Relaxed surfaces of Hf2As2O9 (Cmce)

Miller indices refer to the conventional cell with roughly a = 6.8 Å, b = 8.9 Å, c = 12.2 Å. A slab's termination, or an adsorbate's site, needn't be the most stable one. Unless it was free, the lattice is the bulk crystal's, which may come from another functional.

A (100) slab (16 As, 16 Hf and 72 O atoms), relaxed in r2SCAN:
104
Lattice="8.9472 0 0 0 12.2443 0 0 0 27.5081" pbc="T T F"
O 2.665 0.773 7.507
O 7.139 5.349 7.507
O 1.808 6.896 7.507
O 6.282 11.471 7.507
O 7.662 2.688 8.445
O 3.189 3.434 8.445
O 5.759 8.81 8.445
O 1.285 9.556 8.445
O 0 0 8.632
As 3.494 1.786 8.587
As 7.968 4.336 8.587
O 4.474 6.122 8.632
As 0.979 7.908 8.587
As 5.453 10.458 8.587
O 5.133 1.535 8.708
O 0.66 4.587 8.708
O 8.287 7.657 8.708
O 3.814 10.709 8.708
Hf 7.112 0.699 8.787
Hf 2.639 5.423 8.787
Hf 6.308 6.821 8.787
Hf 1.835 11.545 8.787
O 2.702 1.049 9.955
O 7.175 5.073 9.955
O 1.772 7.172 9.955
O 6.246 11.195 9.955
O 7.191 1.024 10.852
O 2.717 5.098 10.852
O 6.23 7.146 10.852
O 1.756 11.22 10.852
O 4.474 0 12.094
Hf 2.678 0.711 12.059
O 0.702 1.453 12.082
As 8.05 1.836 12.1
O 3.359 2.655 12.119
O 7.832 3.467 12.119
As 3.577 4.286 12.1
O 5.175 4.669 12.082
Hf 7.152 5.411 12.059
O 0 6.122 12.094
Hf 1.796 6.834 12.059
O 3.772 7.575 12.082
As 5.371 7.958 12.1
O 1.115 8.777 12.119
O 5.589 9.589 12.119
As 0.897 10.408 12.1
O 8.246 10.791 12.082
Hf 6.269 11.533 12.059
O 7.165 1.002 13.288
O 2.691 5.121 13.288
O 6.256 7.124 13.288
O 1.783 11.243 13.288
O 2.691 1.002 14.22
O 7.165 5.121 14.22
O 1.783 7.124 14.22
O 6.256 11.243 14.22
O 0 0 15.414
Hf 7.152 0.711 15.449
O 5.175 1.453 15.426
As 3.577 1.836 15.408
O 7.832 2.655 15.389
O 3.359 3.467 15.389
As 8.05 4.286 15.408
O 0.702 4.669 15.426
Hf 2.678 5.411 15.449
O 4.474 6.122 15.414
Hf 6.269 6.834 15.449
O 8.246 7.575 15.426
As 0.897 7.958 15.408
O 5.589 8.777 15.389
O 1.115 9.589 15.389
As 5.371 10.408 15.408
O 3.772 10.791 15.426
Hf 1.796 11.533 15.449
O 2.717 1.024 16.656
O 7.191 5.098 16.656
O 1.756 7.146 16.656
O 6.23 11.22 16.656
O 7.175 1.049 17.553
O 2.702 5.073 17.553
O 6.246 7.172 17.553
O 1.772 11.195 17.553
Hf 2.639 0.699 18.721
Hf 7.112 5.423 18.721
Hf 1.835 6.821 18.721
Hf 6.308 11.545 18.721
O 0.66 1.535 18.8
O 5.133 4.587 18.8
O 3.814 7.657 18.8
O 8.287 10.709 18.8
O 4.474 0 18.876
As 7.968 1.786 18.921
As 3.494 4.336 18.921
O 0 6.122 18.876
As 5.453 7.908 18.921
As 0.979 10.458 18.921
O 3.189 2.688 19.063
O 7.662 3.434 19.063
O 1.285 8.81 19.063
O 5.759 9.556 19.063
O 7.139 0.773 20.001
O 2.665 5.349 20.001
O 6.282 6.896 20.001
O 1.808 11.471 20.001
